Relaxed surfaces of MnGa2S4 (I-4)

Miller indices refer to the conventional cell with roughly a = 5.5 Å, c = 10.5 Å. A slab's termination, or an adsorbate's site, needn't be the most stable one. Unless it was free, the lattice is the bulk crystal's, which may come from another functional.

A (101) slab (8 Ga, 4 Mn and 16 S atoms), relaxed in r2SCAN with the first 14 atoms held:
28
Lattice="5.4557 0 0 2.7278 5.8195 0 0 0 32.2919" pbc="T T F"
S 4.034 0.702 11.959
Mn 5.456 2.557 12.581
S 4.036 4.414 13.205
Ga 2.728 0.287 13.786
S 1.421 2.032 14.466
Ga 2.728 3.836 14.991
S 6.875 5.638 15.514
S 4.034 3.259 16.778
Mn 5.456 5.115 17.401
S 1.309 1.151 18.025
Ga 2.728 2.844 18.605
S 6.877 4.59 19.286
Ga 5.456 0.574 19.81
S 4.147 2.376 20.333
S 6.708 3.96 7.064
Mn 7.92 5.58 8.107
S 4.04 1.834 8.383
Ga 5.529 3.525 8.865
S 4.209 5.258 9.676
Ga 2.712 1.299 10.155
S 6.854 3.063 10.717
S 1.28 0.018 21.643
Mn 2.751 1.811 22.193
S 6.882 3.734 22.827
Ga 2.761 5.505 23.521
Ga 5.131 3.382 24.11
S 4.116 1.396 24.18
S 4.12 4.956 25.224

A (100) slab (16 Ga, 8 Mn and 32 S atoms), relaxed in r2SCAN:
56
Lattice="10.9113 0 0 -5.4557 10.2812 0 0 0 25.3019" pbc="T T F"
S -3.951 9.085 7.007
S 1.505 9.085 7.007
S -1.38 6.361 7.202
S 4.075 6.361 7.202
Ga -2.767 7.774 8.279
Ga 2.688 7.774 8.279
Mn -5.174 9.924 8.727
Mn 0.281 9.924 8.727
Ga -0.332 5.578 8.92
Ga 5.124 5.578 8.92
S -1.289 3.766 9.865
S 4.167 3.766 9.865
S 1.43 6.483 9.86
S 6.886 6.483 9.86
S -1.483 8.898 9.92
S 3.972 8.898 9.92
S 1.436 1.374 9.973
S 6.891 1.374 9.973
Ga 2.767 0.004 11.247
Ga 8.223 0.004 11.247
Ga 0.027 2.56 11.32
Ga 5.483 2.56 11.32
Mn 2.706 5.073 11.317
Mn 8.162 5.073 11.317
S -4.024 8.931 12.548
S 1.431 8.931 12.548
S 4.052 1.322 12.6
S 9.508 1.322 12.6
S -1.326 6.463 12.701
S 4.129 6.463 12.701
S 1.295 3.792 12.753
S 6.75 3.792 12.753
Ga -2.757 7.7 13.982
Ga 2.699 7.7 13.982
Mn 0.019 10.212 13.984
Mn 5.474 10.212 13.984
Ga -0.042 5.146 14.054
Ga 5.414 5.146 14.054
S 1.29 6.513 15.33
S 6.746 6.513 15.33
S 1.294 1.341 15.44
S 6.75 1.341 15.44
S -1.246 3.755 15.378
S 4.21 3.755 15.378
S -1.44 8.905 15.436
S 4.016 8.905 15.436
Ga 3.057 0.435 16.38
Ga 8.513 0.435 16.38
Mn 2.44 4.774 16.568
Mn 7.895 4.774 16.568
Ga 0.035 2.63 17.021
Ga 5.491 2.63 17.021
S 4.104 1.218 18.098
S 9.559 1.218 18.098
S 1.22 3.941 18.292
S 6.675 3.941 18.292

A (211) slab (12 Ga, 6 Mn and 24 S atoms), relaxed in r2SCAN with the first 17 atoms held:
42
Lattice="6.4271 0 0 0.5194 10.0283 0 0 0 28.3142" pbc="T T F"
S 4.663 9.292 11.37
Mn 0 0 11.678
S 5.709 5.724 11.888
Ga 1.417 6.438 12.272
S 0.128 2.229 12.609
Ga 2.316 2.848 12.865
S 1.596 8.508 13.221
S 2.348 4.96 13.744
Mn 4.631 5.696 14.052
S 3.394 1.391 14.262
Ga 5.529 2.106 14.646
S 4.759 7.925 14.983
Ga 0.519 8.544 15.239
S 5.708 4.176 15.595
S 0.032 0.628 16.118
Mn 2.316 1.364 16.426
S 1.598 7.088 16.636
S 3.311 4.414 7.047
S 4.193 0.788 7.855
Ga 5.09 5.151 7.931
S 5.71 7.175 8.451
Ga 6.073 1.533 8.623
S 6.607 3.652 8.774
Mn 2.424 4.379 9.203
S 1.553 10.026 9.487
Ga 3.194 0.725 9.857
S 2.471 6.568 10.262
Ga 4.677 7.205 10.43
S 3.348 2.794 10.843
Ga 3.758 7.62 16.979
S 2.56 3.519 17.419
Ga 4.723 4.184 17.634
S 3.672 9.753 18.05
S 4.725 6.295 18.522
Mn 0.623 6.921 18.908
S 5.88 2.884 19.12
Ga 1.645 3.64 19.526
Ga 1.572 0.192 19.634
Mn 4.674 0.936 19.621
S 6.723 9.124 20.081
S 1.648 5.57 20.502
S 2.578 1.799 20.76

A (110) slab (12 Ga, 6 Mn and 24 S atoms), relaxed in r2SCAN with the first 14 atoms held:
42
Lattice="6.4271 0 0 2.8349 12.3421 0 0 0 24.0055" pbc="T T F"
Mn 0 0 10.999
S 2.283 0.798 11.001
Ga 2.316 3.086 10.999
S 4.503 3.756 10.998
Mn 4.631 6.171 10.999
S 6.914 6.969 11.001
Ga 6.947 9.257 10.999
S 2.707 9.927 10.998
S 1.239 3.895 12.848
S 5.87 10.066 12.848
Ga 3.214 0 12.928
Ga 1.417 6.171 12.928
S 5.349 0.807 13.008
S 3.553 6.978 13.008
S 1.887 0.829 6.303
S 6.516 7 6.301
S 4.649 3.867 7.123
S 2.852 10.038 7.123
Mn 2.515 2.729 7.458
Ga 4.956 6.104 7.468
Mn 7.145 8.9 7.457
Ga 3.16 12.275 7.469
S 5.29 0.773 8.924
S 3.493 6.944 8.924
Ga 5.555 3.061 9.119
S 1.251 3.877 9.086
Ga 3.758 9.231 9.119
S 5.882 10.047 9.086
S 2.164 0.713 14.786
S 4.568 3.894 14.782
S 6.795 6.884 14.786
S 2.772 10.065 14.782
Mn 2.318 3.119 15.006
Ga 4.626 6.156 14.953
Mn 6.949 9.29 15.006
Ga 9.257 12.327 14.953
Ga 5.941 2.904 16.314
Ga 4.145 9.075 16.314
S 5.37 0.824 16.714
S 3.574 6.995 16.714
S 1.274 3.963 16.888
S 5.905 10.135 16.888
